Relaxed structures from a DFT study of the CsCl-type NiAl(110) / 6.9 S atoms per nm² / CsCl-type NiAl(110) junction

They can include metastable forms and reference structures, such as a clean host or a free molecule. Learned potentials proposed many of the starting structures, and made any amorphous part.

The stack (Al50Ni50S4), relaxed in r2SCAN under constraints:
104
Lattice="7.0148 0 0 2.3382 8.267 0 0 0 34" pbc="T T F"
Ni 3.507 0 6.5
Al 5.846 0.827 6.5
Ni 1.169 1.653 6.5
Al 3.507 2.48 6.5
Ni 5.846 3.307 6.5
Al 1.169 4.133 6.5
Ni 3.507 4.96 6.5
Al 5.846 5.787 6.5
Ni 8.184 6.614 6.5
Al 3.507 7.44 6.5
Ni 0 0 8.525
Al 2.338 0.827 8.525
Ni 4.676 1.653 8.525
Al 7.015 2.48 8.525
Ni 2.338 3.307 8.525
Al 4.676 4.133 8.525
Ni 7.015 4.96 8.525
Al 2.338 5.787 8.525
Ni 4.676 6.614 8.525
Al 7.015 7.44 8.525
Ni 1.142 1.63 10.546
Ni 5.846 3.293 10.534
Al 1.176 4.116 10.545
Ni 3.51 4.971 10.54
Al 5.839 5.779 10.539
Ni 8.19 6.599 10.547
Ni 5.839 8.261 10.539
Al 5.829 0.816 10.55
Al 3.489 2.476 10.558
Al 3.51 7.426 10.557
Al 2.284 0.837 12.532
Al 4.671 4.081 12.538
Ni 6.992 4.906 12.536
Al 7.011 7.394 12.547
Ni 4.634 1.61 12.602
Al 7.002 2.45 12.575
Ni 2.309 3.336 12.632
Al 2.305 5.784 12.598
Ni 4.698 6.56 12.625
Ni 9.331 8.236 12.591
Ni 3.386 0.002 14.411
Al 5.796 0.754 14.547
Ni 5.8 3.226 14.519
Ni 3.573 4.903 14.471
Ni 1.094 1.542 14.648
Al 3.428 2.427 14.636
Al 8.173 4.105 14.621
Al 5.974 5.753 14.635
Al 3.493 7.411 14.58
S 6.991 7.667 16.089
Ni 7.711 5.668 16.374
S 3.117 5.989 16.387
S 4.782 2.908 16.595
Ni 7.202 3.228 16.608
S 0.908 1.23 16.892
Al 1.924 3.143 18.346
Al 4.471 6.469 18.345
Ni 6.805 7.354 18.333
Al 4.405 1.485 18.402
Al 6.74 4.791 18.361
Al 9.117 8.142 18.434
Ni 4.326 3.993 18.51
Ni 2.099 5.67 18.463
Ni 2.174 0.627 18.57
Ni 5.59 5.561 20.35
Ni 5.583 0.66 20.39
Al 0.887 1.503 20.434
Ni 3.201 2.337 20.356
Al 5.594 3.112 20.384
Ni 7.922 3.99 20.445
Al 3.227 4.815 20.444
Al 7.912 6.446 20.406
Ni 3.265 7.286 20.379
Al 5.615 8.059 20.45
Ni 2.06 0.636 22.443
Al 4.389 1.471 22.424
Ni 6.724 2.298 22.434
Al 2.06 3.118 22.443
Ni 4.389 3.926 22.441
Al 6.723 4.781 22.436
Ni 2.053 5.604 22.447
Al 4.41 6.42 22.424
Ni 6.757 7.267 22.435
Al 9.084 8.081 22.431
Ni 5.561 0.63 24.457
Al 0.885 1.457 24.457
Ni 3.223 2.284 24.457
Al 5.561 3.111 24.457
Ni 7.899 3.937 24.457
Al 3.223 4.764 24.457
Ni 5.561 5.591 24.457
Al 7.899 6.417 24.457
Ni 3.223 7.244 24.457
Al 5.561 8.071 24.457
Ni 2.054 0.63 26.482
Al 4.392 1.457 26.482
Ni 6.73 2.284 26.482
Al 2.054 3.111 26.482
Ni 4.392 3.937 26.482
Al 6.73 4.764 26.482
Ni 2.054 5.591 26.482
Al 4.392 6.417 26.482
Ni 6.73 7.244 26.482
Al 9.069 8.071 26.482

The stack (Al52Ni52S4), relaxed in r2SCAN under constraints:
108
Lattice="7.0148 0 0 2.3382 8.267 0 0 0 34" pbc="T T F"
Ni 3.507 0 6.5
Al 5.846 0.827 6.5
Ni 1.169 1.653 6.5
Al 3.507 2.48 6.5
Ni 5.846 3.307 6.5
Al 1.169 4.133 6.5
Ni 3.507 4.96 6.5
Al 5.846 5.787 6.5
Ni 8.184 6.614 6.5
Al 3.507 7.44 6.5
Ni 0 0 8.525
Al 2.338 0.827 8.525
Ni 4.676 1.653 8.525
Al 7.015 2.48 8.525
Ni 2.338 3.307 8.525
Al 4.676 4.133 8.525
Ni 7.015 4.96 8.525
Al 2.338 5.787 8.525
Ni 4.676 6.614 8.525
Al 7.015 7.44 8.525
Al 5.844 0.825 10.544
Ni 1.167 1.654 10.546
Al 3.503 2.476 10.544
Ni 5.84 3.308 10.539
Al 8.182 4.134 10.543
Ni 3.515 4.951 10.546
Ni 8.188 6.619 10.548
Ni 5.847 8.262 10.534
Al 5.848 5.782 10.555
Al 3.51 7.434 10.552
Ni 7.006 0.015 12.586
Al 2.323 0.813 12.559
Ni 4.65 1.629 12.562
Al 6.975 2.486 12.559
Ni 2.311 3.288 12.569
Al 4.678 4.103 12.58
Ni 7.033 4.946 12.594
Al 2.352 5.776 12.556
Ni 4.682 6.582 12.604
Al 7.013 7.424 12.565
Ni 1.122 1.697 14.524
Ni 3.501 4.931 14.512
Ni 8.236 6.628 14.511
Ni 5.844 8.253 14.522
Al 5.833 0.846 14.566
Al 3.494 2.422 14.583
Ni 5.838 3.317 14.636
Al 8.175 4.109 14.595
Al 5.884 5.741 14.578
Al 3.499 7.474 14.561
S 5.019 7.029 16.33
S 2.547 4.661 16.532
Ni 6.438 1.819 16.749
Al 4.078 0.66 16.844
Al 1.781 2.266 16.799
Ni 4.175 3.113 16.907
S 8.525 7.782 16.879
S 6.247 3.972 17.161
Al 0.47 0.471 18.816
Ni 2.813 1.325 18.835
Al 5.068 7.064 18.813
Ni 7.491 2.876 18.891
Al 2.789 3.78 18.936
Al 7.414 5.366 18.928
Ni 7.435 7.784 18.911
Al 5.131 2.084 18.958
Ni 5.076 4.568 18.986
Ni 2.698 6.253 18.978
Al 3.932 0.43 20.897
Ni 6.302 1.236 20.879
Al 1.606 2.086 20.913
Ni 3.936 2.905 20.921
Al 6.27 3.732 20.941
Ni 1.572 4.564 20.887
Al 3.911 5.406 20.924
Ni 6.236 6.234 20.866
Al 8.597 7.051 20.943
Ni 3.923 7.884 20.865
Al 0.431 0.432 22.928
Ni 2.77 1.264 22.932
Al 5.11 2.083 22.931
Ni 7.444 2.913 22.942
Al 2.756 3.742 22.932
Ni 5.089 4.565 22.948
Al 7.425 5.398 22.924
Ni 2.755 6.219 22.949
Al 5.095 7.051 22.917
Ni 7.436 7.882 22.94
Al 3.93 0.434 24.953
Ni 6.268 1.261 24.953
Al 1.592 2.087 24.953
Ni 3.93 2.914 24.953
Al 6.268 3.741 24.953
Ni 1.592 4.568 24.953
Al 3.93 5.394 24.953
Ni 6.268 6.221 24.953
Al 8.606 7.048 24.953
Ni 3.93 7.874 24.953
Al 0.423 0.434 26.978
Ni 2.761 1.261 26.978
Al 5.099 2.087 26.978
Ni 7.437 2.914 26.978
Al 2.761 3.741 26.978
Ni 5.099 4.568 26.978
Al 7.437 5.394 26.978
Ni 2.761 6.221 26.978
Al 5.099 7.048 26.978
Ni 7.437 7.874 26.978

The stack (Al51Ni51S4), relaxed in r2SCAN under constraints:
106
Lattice="7.0148 0 0 2.3382 8.267 0 0 0 34" pbc="T T F"
Ni 3.507 0 6.5
Al 5.846 0.827 6.5
Ni 1.169 1.653 6.5
Al 3.507 2.48 6.5
Ni 5.846 3.307 6.5
Al 1.169 4.133 6.5
Ni 3.507 4.96 6.5
Al 5.846 5.787 6.5
Ni 8.184 6.614 6.5
Al 3.507 7.44 6.5
Ni 0 0 8.525
Al 2.338 0.827 8.525
Ni 4.676 1.653 8.525
Al 7.015 2.48 8.525
Ni 2.338 3.307 8.525
Al 4.676 4.133 8.525
Ni 7.015 4.96 8.525
Al 2.338 5.787 8.525
Ni 4.676 6.614 8.525
Al 7.015 7.44 8.525
Ni 3.499 0.006 10.527
Al 5.844 0.828 10.549
Ni 1.155 1.657 10.543
Ni 3.526 4.967 10.546
Ni 8.184 6.6 10.507
Al 3.505 7.442 10.538
Al 3.509 2.489 10.552
Ni 5.855 3.301 10.573
Al 1.18 4.125 10.565
Al 5.847 5.782 10.557
Al 2.289 0.869 12.542
Al 2.37 5.772 12.538
Al 7.006 7.44 12.499
Ni 4.665 1.657 12.583
Al 7.03 2.466 12.612
Ni 2.392 3.304 12.636
Al 4.711 4.137 12.589
Ni 7.032 4.952 12.605
Ni 4.651 6.659 12.599
Ni 2.344 8.252 12.574
Ni 3.452 0.053 14.399
Ni 8.181 6.601 14.372
Ni 3.556 4.96 14.537
Al 5.835 0.74 14.573
Ni 5.865 3.282 14.57
Al 1.219 4.105 14.579
Al 5.817 5.866 14.584
Ni 1.211 1.701 14.701
Al 3.535 2.455 14.709
Al 3.503 7.512 14.72
S 7.409 5.465 16.259
Al 4.15 0.171 16.626
S 3.625 6.026 16.641
Ni 6.418 1.508 16.72
S 4.966 3.158 16.652
Ni 8.721 7.255 16.664
S 1.516 2.014 17.094
Al 4.973 6.787 18.542
Al 0.276 0.207 18.582
Al 2.547 3.456 18.617
Al 7.269 5.18 18.604
Ni 2.717 0.906 18.652
Al 5.017 1.828 18.701
Ni 4.89 4.309 18.652
Ni 2.604 5.885 18.672
Ni 7.257 7.678 18.735
Al 1.44 1.83 20.623
Ni 3.766 2.662 20.581
Al 6.146 3.466 20.588
Ni 1.448 4.325 20.596
Al 3.786 5.149 20.646
Ni 6.104 5.932 20.583
Al 8.464 6.789 20.647
Ni 3.784 7.633 20.561
Al 3.782 0.167 20.691
Ni 6.135 0.983 20.682
Ni 7.289 2.656 22.631
Al 2.619 3.489 22.645
Ni 4.964 4.315 22.64
Al 7.291 5.141 22.641
Al 4.96 6.794 22.64
Al 0.302 0.172 22.661
Ni 2.621 1.014 22.666
Al 4.95 1.846 22.655
Ni 2.617 5.965 22.655
Ni 7.315 7.634 22.676
Al 3.793 0.183 24.672
Ni 6.131 1.01 24.672
Al 1.455 1.836 24.672
Ni 3.793 2.663 24.672
Al 6.131 3.49 24.672
Ni 1.455 4.316 24.672
Al 3.793 5.143 24.672
Ni 6.131 5.97 24.672
Al 8.47 6.796 24.672
Ni 3.793 7.623 24.672
Al 0.286 0.183 26.697
Ni 2.624 1.01 26.697
Al 4.962 1.836 26.697
Ni 7.3 2.663 26.697
Al 2.624 3.49 26.697
Ni 4.962 4.316 26.697
Al 7.3 5.143 26.697
Ni 2.624 5.97 26.697
Al 4.962 6.796 26.697
Ni 7.3 7.623 26.697

The stack (Al50Ni50S4), relaxed in r2SCAN under constraints:
104
Lattice="7.0148 0 0 2.3382 8.267 0 0 0 34" pbc="T T F"
Ni 3.507 0 6.5
Al 5.846 0.827 6.5
Ni 1.169 1.653 6.5
Al 3.507 2.48 6.5
Ni 5.846 3.307 6.5
Al 1.169 4.133 6.5
Ni 3.507 4.96 6.5
Al 5.846 5.787 6.5
Ni 8.184 6.614 6.5
Al 3.507 7.44 6.5
Ni 0 0 8.525
Al 2.338 0.827 8.525
Ni 4.676 1.653 8.525
Al 7.015 2.48 8.525
Ni 2.338 3.307 8.525
Al 4.676 4.133 8.525
Ni 7.015 4.96 8.525
Al 2.338 5.787 8.525
Ni 4.676 6.614 8.525
Al 7.015 7.44 8.525
Ni 5.865 3.32 10.523
Ni 3.514 4.961 10.506
Ni 8.176 6.618 10.53
Al 5.83 0.834 10.562
Ni 1.167 1.646 10.553
Al 3.509 2.474 10.559
Al 1.178 4.126 10.554
Al 5.851 5.788 10.552
Al 3.499 7.443 10.553
Ni 5.827 8.259 10.554
Al 4.69 4.123 12.512
Al 2.33 5.773 12.512
Ni 6.994 0.004 12.599
Al 2.338 0.817 12.595
Ni 4.649 1.675 12.646
Al 7.011 2.466 12.559
Ni 2.348 3.28 12.613
Ni 7.033 4.943 12.609
Ni 4.669 6.607 12.589
Al 6.979 7.46 12.551
Ni 3.566 4.949 14.409
Ni 8.123 6.646 14.427
Ni 1.147 1.636 14.541
Ni 5.827 3.304 14.488
Al 5.794 0.808 14.621
Al 1.2 4.103 14.633
Al 5.854 5.801 14.613
Al 3.453 7.394 14.562
Al 3.491 2.482 14.728
Ni 5.803 8.198 14.661
S 2.264 5.696 16.105
S 5.735 4.302 16.483
S 7.177 1.124 16.571
Ni 2.483 1.492 16.652
S 5.726 7.801 16.894
Al 4.427 1.443 18.317
Al 2.317 3.155 18.305
Ni 6.91 2.31 18.448
Ni 4.632 3.926 18.427
Al 7.037 4.806 18.366
Ni 2.32 5.648 18.354
Al 4.623 6.403 18.418
Al 9.269 8.037 18.424
Ni 7.022 7.229 18.57
Ni 5.737 0.664 20.337
Al 1.134 1.433 20.35
Ni 1.134 3.875 20.319
Ni 3.47 2.316 20.424
Al 5.792 3.133 20.408
Al 3.453 4.761 20.391
Ni 5.811 5.61 20.378
Al 8.155 6.384 20.445
Ni 3.452 7.237 20.392
Al 5.764 8.09 20.428
Ni 2.263 0.634 22.417
Al 4.617 1.452 22.426
Ni 6.949 2.259 22.416
Al 2.268 3.114 22.415
Ni 4.618 3.936 22.424
Al 6.97 4.749 22.406
Ni 2.303 5.603 22.423
Al 4.626 6.412 22.422
Ni 6.954 7.235 22.435
Al 9.282 8.074 22.407
Ni 5.783 0.622 24.439
Al 1.107 1.449 24.439
Ni 3.445 2.275 24.439
Al 5.783 3.102 24.439
Ni 8.121 3.929 24.439
Al 3.445 4.755 24.439
Ni 5.783 5.582 24.439
Al 8.121 6.409 24.439
Ni 3.445 7.235 24.439
Al 5.783 8.062 24.439
Ni 2.276 0.622 26.464
Al 4.614 1.449 26.464
Ni 6.952 2.275 26.464
Al 2.276 3.102 26.464
Ni 4.614 3.929 26.464
Al 6.952 4.755 26.464
Ni 2.276 5.582 26.464
Al 4.614 6.409 26.464
Ni 6.952 7.235 26.464
Al 9.29 8.062 26.464

The stack (Al50Ni50S4), relaxed in r2SCAN under constraints:
104
Lattice="7.0148 0 0 2.3382 8.267 0 0 0 34" pbc="T T F"
Ni 3.507 0 6.5
Al 5.846 0.827 6.5
Ni 1.169 1.653 6.5
Al 3.507 2.48 6.5
Ni 5.846 3.307 6.5
Al 1.169 4.133 6.5
Ni 3.507 4.96 6.5
Al 5.846 5.787 6.5
Ni 8.184 6.614 6.5
Al 3.507 7.44 6.5
Ni 0 0 8.525
Al 2.338 0.827 8.525
Ni 4.676 1.653 8.525
Al 7.015 2.48 8.525
Ni 2.338 3.307 8.525
Al 4.676 4.133 8.525
Ni 7.015 4.96 8.525
Al 2.338 5.787 8.525
Ni 4.676 6.614 8.525
Al 7.015 7.44 8.525
Al 5.825 0.826 10.549
Al 3.502 2.472 10.548
Ni 5.862 3.294 10.544
Al 1.173 4.131 10.536
Ni 3.512 4.976 10.536
Al 5.85 5.775 10.543
Ni 8.191 6.616 10.543
Ni 5.825 8.253 10.539
Ni 1.148 1.641 10.552
Al 3.505 7.436 10.558
Al 4.696 4.082 12.518
Al 7 7.409 12.539
Ni 6.969 0 12.584
Al 2.284 0.85 12.551
Ni 4.653 1.63 12.619
Al 7.019 2.455 12.601
Ni 2.328 3.348 12.553
Ni 7.03 4.911 12.588
Al 2.302 5.804 12.588
Ni 4.692 6.564 12.602
Ni 3.401 0.033 14.428
Ni 3.627 4.948 14.407
Al 3.486 7.409 14.542
Al 5.748 0.707 14.591
Al 3.423 2.445 14.606
Ni 5.84 3.296 14.561
Al 1.216 4.091 14.628
Al 5.964 5.788 14.599
Ni 1.034 1.491 14.68
S 6.993 7.361 16.047
S 3.31 6.04 16.435
Ni 2.857 3.905 16.467
Ni 7.298 3.176 16.609
S 4.972 2.85 16.677
S 0.885 1.103 16.953
Ni 6.848 7.222 18.341
Al 4.439 1.36 18.437
Al 1.963 2.954 18.43
Al 6.82 4.69 18.386
Ni 2.126 5.5 18.426
Al 4.552 6.358 18.389
Al 9.14 7.971 18.443
Ni 2.205 0.5 18.613
Ni 4.408 3.892 18.56
Ni 5.624 0.519 20.422
Ni 3.251 2.187 20.417
Al 5.643 2.976 20.421
Ni 5.627 5.426 20.387
Al 7.96 6.309 20.407
Ni 3.308 7.149 20.402
Al 0.923 1.357 20.473
Ni 7.965 3.851 20.481
Al 3.26 4.68 20.465
Al 5.661 7.922 20.477
Ni 2.113 0.509 22.476
Al 4.443 1.333 22.458
Ni 6.774 2.166 22.471
Al 2.105 2.989 22.477
Ni 4.431 3.792 22.472
Al 6.767 4.648 22.465
Ni 2.096 5.476 22.463
Al 4.452 6.288 22.453
Ni 6.802 7.124 22.455
Al 9.13 7.946 22.457
Ni 5.609 0.501 24.484
Al 0.932 1.328 24.484
Ni 3.27 2.154 24.484
Al 5.609 2.981 24.484
Ni 7.947 3.808 24.484
Al 3.27 4.634 24.484
Ni 5.609 5.461 24.484
Al 7.947 6.288 24.484
Ni 3.27 7.115 24.484
Al 5.609 7.941 24.484
Ni 2.101 0.501 26.509
Al 4.439 1.328 26.509
Ni 6.778 2.154 26.509
Al 2.101 2.981 26.509
Ni 4.439 3.808 26.509
Al 6.778 4.634 26.509
Ni 2.101 5.461 26.509
Al 4.439 6.288 26.509
Ni 6.778 7.115 26.509
Al 9.116 7.941 26.509

The stack (Al51Ni51S4), relaxed in r2SCAN under constraints:
106
Lattice="7.0148 0 0 2.3382 8.267 0 0 0 34" pbc="T T F"
Ni 3.507 0 6.5
Al 5.846 0.827 6.5
Ni 1.169 1.653 6.5
Al 3.507 2.48 6.5
Ni 5.846 3.307 6.5
Al 1.169 4.133 6.5
Ni 3.507 4.96 6.5
Al 5.846 5.787 6.5
Ni 8.184 6.614 6.5
Al 3.507 7.44 6.5
Ni 0 0 8.525
Al 2.338 0.827 8.525
Ni 4.676 1.653 8.525
Al 7.015 2.48 8.525
Ni 2.338 3.307 8.525
Al 4.676 4.133 8.525
Ni 7.015 4.96 8.525
Al 2.338 5.787 8.525
Ni 4.676 6.614 8.525
Al 7.015 7.44 8.525
Ni 1.176 1.644 10.521
Al 3.515 2.475 10.545
Ni 5.85 3.309 10.526
Al 1.169 4.132 10.543
Ni 3.496 4.964 10.531
Ni 3.506 0.005 10.551
Al 5.847 0.82 10.559
Al 5.84 5.795 10.555
Ni 8.182 6.604 10.555
Al 3.503 7.44 10.575
Al 7.021 2.471 12.525
Al 4.671 4.147 12.523
Al 2.324 0.832 12.566
Ni 4.688 1.66 12.611
Ni 2.345 3.295 12.555
Ni 7.022 4.957 12.584
Al 2.357 5.783 12.583
Ni 4.685 6.626 12.642
Al 7.011 7.444 12.573
Ni 9.321 8.265 12.655
Ni 5.823 3.317 14.448
Ni 3.479 0.015 14.536
Al 1.223 4.142 14.545
Ni 8.184 6.607 14.541
Ni 1.129 1.717 14.564
Al 3.48 2.474 14.587
Ni 3.601 4.9 14.589
Al 5.895 5.797 14.616
Al 3.494 7.452 14.609
Al 5.794 0.824 14.696
S 3.953 0.812 16.583
S 0.448 1.1 16.572
Ni 7.27 3.265 16.576
Al 4.842 3.765 16.577
S 7.649 5.635 16.575
S 4.072 6.096 16.58
Al 5.777 0.822 18.452
Al 5.879 5.795 18.539
Al 3.476 7.447 18.546
Ni 3.46 0.01 18.623
Ni 1.111 1.712 18.589
Al 3.465 2.471 18.563
Al 1.208 4.139 18.611
Ni 3.587 4.894 18.567
Ni 8.167 6.605 18.611
Ni 5.812 3.315 18.706
Ni 4.673 1.657 20.541
Ni 4.669 6.623 20.513
Ni 9.303 8.263 20.497
Al 2.307 0.83 20.588
Al 7.007 2.467 20.63
Ni 2.332 3.291 20.598
Al 4.657 4.144 20.631
Ni 7.007 4.954 20.571
Al 2.341 5.78 20.571
Al 6.995 7.441 20.582
Ni 3.489 0 22.604
Al 5.831 0.816 22.595
Ni 1.16 1.64 22.634
Al 3.5 2.471 22.609
Ni 5.834 3.304 22.628
Al 8.168 4.127 22.611
Ni 3.481 4.96 22.623
Al 5.824 5.791 22.6
Ni 8.165 6.599 22.599
Al 3.486 7.436 22.579
Al 2.322 0.821 24.629
Ni 4.66 1.648 24.629
Al 6.998 2.475 24.629
Ni 2.322 3.301 24.629
Al 4.66 4.128 24.629
Ni 6.998 4.955 24.629
Al 2.322 5.781 24.629
Ni 4.66 6.608 24.629
Al 6.998 7.435 24.629
Ni 9.336 8.262 24.629
Al 5.829 0.821 26.654
Ni 1.153 1.648 26.654
Al 3.491 2.475 26.654
Ni 5.829 3.301 26.654
Al 8.167 4.128 26.654
Ni 3.491 4.955 26.654
Al 5.829 5.781 26.654
Ni 8.167 6.608 26.654
Al 3.491 7.435 26.654
Ni 5.829 8.262 26.654

The stack (Al50Ni50S4), relaxed in r2SCAN under constraints:
104
Lattice="7.0148 0 0 2.3382 8.267 0 0 0 34" pbc="T T F"
Ni 3.507 0 6.5
Al 5.846 0.827 6.5
Ni 1.169 1.653 6.5
Al 3.507 2.48 6.5
Ni 5.846 3.307 6.5
Al 1.169 4.133 6.5
Ni 3.507 4.96 6.5
Al 5.846 5.787 6.5
Ni 8.184 6.614 6.5
Al 3.507 7.44 6.5
Ni 0 0 8.525
Al 2.338 0.827 8.525
Ni 4.676 1.653 8.525
Al 7.015 2.48 8.525
Ni 2.338 3.307 8.525
Al 4.676 4.133 8.525
Ni 7.015 4.96 8.525
Al 2.338 5.787 8.525
Ni 4.676 6.614 8.525
Al 7.015 7.44 8.525
Ni 5.857 3.306 10.529
Ni 3.503 4.962 10.502
Al 5.845 5.793 10.544
Ni 8.17 6.605 10.531
Ni 3.504 0.005 10.561
Al 5.846 0.828 10.562
Ni 1.179 1.66 10.555
Al 3.513 2.477 10.558
Al 1.173 4.131 10.555
Al 3.5 7.45 10.555
Al 4.675 4.147 12.506
Al 2.332 5.8 12.524
Ni 7.01 0.004 12.618
Al 2.336 0.84 12.598
Ni 4.682 1.662 12.626
Al 7.037 2.472 12.562
Ni 2.353 3.309 12.611
Ni 7.008 4.969 12.59
Ni 4.688 6.64 12.565
Al 7.021 7.458 12.576
Ni 5.86 3.328 14.433
Ni 3.524 5.044 14.437
Ni 8.235 6.634 14.521
Al 5.898 0.857 14.641
Al 3.51 2.481 14.621
Al 8.176 4.109 14.592
Al 5.849 5.803 14.592
Al 3.546 7.465 14.601
Ni 5.841 8.256 14.582
Ni 1.183 1.684 14.655
S 4.523 4.004 16.141
S 4.521 0.438 16.55
S 8.067 5.505 16.472
S 1.05 1.939 16.88
Al 6.739 0.14 18.429
Al 4.413 1.834 18.43
Al 2.064 3.462 18.401
Ni 4.39 4.259 18.367
Al 6.69 5.086 18.381
Ni 2.071 5.954 18.439
Al 4.366 6.745 18.42
Ni 6.691 7.576 18.5
Ni 2.05 0.899 18.585
Ni 6.728 2.615 18.589
Ni 5.58 0.974 20.431
Ni 3.221 2.634 20.411
Ni 7.906 4.281 20.395
Al 3.237 5.103 20.423
Ni 5.578 5.938 20.403
Al 7.906 6.752 20.445
Al 3.241 0.143 20.497
Al 0.899 1.795 20.515
Al 5.552 3.471 20.46
Ni 3.223 7.569 20.456
Al 6.743 0.15 22.478
Ni 2.07 0.98 22.519
Al 4.4 1.811 22.467
Ni 6.731 2.637 22.493
Al 2.061 3.465 22.464
Ni 4.395 4.283 22.466
Al 6.742 5.115 22.46
Ni 2.07 5.937 22.46
Al 4.412 6.759 22.467
Ni 6.756 7.604 22.49
Al 3.235 0.155 24.496
Ni 5.574 0.982 24.496
Al 0.897 1.808 24.496
Ni 3.235 2.635 24.496
Al 5.574 3.462 24.496
Ni 7.912 4.288 24.496
Al 3.235 5.115 24.496
Ni 5.574 5.942 24.496
Al 7.912 6.768 24.496
Ni 3.235 7.595 24.496
Al 6.743 0.155 26.521
Ni 2.066 0.982 26.521
Al 4.404 1.808 26.521
Ni 6.743 2.635 26.521
Al 2.066 3.462 26.521
Ni 4.404 4.288 26.521
Al 6.743 5.115 26.521
Ni 2.066 5.942 26.521
Al 4.404 6.768 26.521
Ni 6.743 7.595 26.521

The stack (Al50Ni50S4), relaxed in r2SCAN under constraints:
104
Lattice="7.0148 0 0 2.3382 8.267 0 0 0 34" pbc="T T F"
Ni 3.507 0 6.5
Al 5.846 0.827 6.5
Ni 1.169 1.653 6.5
Al 3.507 2.48 6.5
Ni 5.846 3.307 6.5
Al 1.169 4.133 6.5
Ni 3.507 4.96 6.5
Al 5.846 5.787 6.5
Ni 8.184 6.614 6.5
Al 3.507 7.44 6.5
Ni 0 0 8.525
Al 2.338 0.827 8.525
Ni 4.676 1.653 8.525
Al 7.015 2.48 8.525
Ni 2.338 3.307 8.525
Al 4.676 4.133 8.525
Ni 7.015 4.96 8.525
Al 2.338 5.787 8.525
Ni 4.676 6.614 8.525
Al 7.015 7.44 8.525
Al 5.831 0.829 10.547
Ni 1.157 1.636 10.542
Ni 5.854 3.323 10.526
Al 1.179 4.124 10.547
Ni 3.507 4.961 10.524
Ni 8.177 6.606 10.541
Ni 5.85 8.266 10.54
Al 3.5 2.48 10.568
Al 5.838 5.794 10.556
Al 3.516 7.429 10.551
Al 2.328 0.833 12.542
Al 6.995 2.47 12.545
Al 4.656 4.114 12.529
Ni 0.008 0.017 12.552
Ni 4.672 1.622 12.623
Ni 7.007 4.924 12.563
Al 2.326 5.798 12.556
Ni 4.681 6.595 12.648
Al 7.035 7.413 12.587
Ni 2.296 3.336 12.655
Ni 3.446 0.025 14.53
Ni 1.087 1.618 14.533
Ni 5.863 3.372 14.475
Ni 3.544 4.928 14.525
Al 5.81 0.736 14.609
Al 3.459 2.424 14.571
Al 5.951 5.816 14.599
Al 3.46 7.448 14.563
Al 8.165 4.182 14.656
S 2.176 6.047 16.019
S 4.53 3.596 16.297
Ni 7.303 7.087 16.252
S 1.008 2.57 16.618
S 5.368 8.092 16.662
Ni 1.997 6.229 18.237
Al 6.622 0.45 18.275
Ni 2.038 1.263 18.348
Al 4.381 2.133 18.306
Al 2.042 3.803 18.327
Al 6.664 5.474 18.27
Al 4.271 6.985 18.343
Ni 6.695 2.926 18.424
Ni 4.381 4.572 18.383
Ni 6.673 8.015 18.473
Ni 5.515 1.286 20.328
Ni 3.177 2.942 20.29
Ni 7.842 4.605 20.275
Al 3.154 5.421 20.336
Ni 5.496 6.238 20.308
Al 7.847 7.063 20.344
Ni 3.149 7.905 20.275
Al 3.144 0.462 20.395
Al 0.844 2.111 20.356
Al 5.515 3.768 20.363
Al 1.99 3.771 22.344
Al 6.673 5.415 22.349
Al 4.329 7.077 22.349
Al 6.677 0.452 22.351
Ni 1.998 1.3 22.39
Al 4.331 2.117 22.358
Ni 6.666 2.923 22.379
Ni 4.33 4.599 22.362
Ni 1.993 6.245 22.363
Ni 6.675 7.899 22.392
Al 3.161 0.457 24.382
Ni 5.5 1.284 24.382
Al 0.823 2.11 24.382
Ni 3.161 2.937 24.382
Al 5.5 3.764 24.382
Ni 7.838 4.591 24.382
Al 3.161 5.417 24.382
Ni 5.5 6.244 24.382
Al 7.838 7.071 24.382
Ni 3.161 7.897 24.382
Al 6.669 0.457 26.407
Ni 1.992 1.284 26.407
Al 4.331 2.11 26.407
Ni 6.669 2.937 26.407
Al 1.992 3.764 26.407
Ni 4.331 4.591 26.407
Al 6.669 5.417 26.407
Ni 1.992 6.244 26.407
Al 4.331 7.071 26.407
Ni 6.669 7.897 26.407
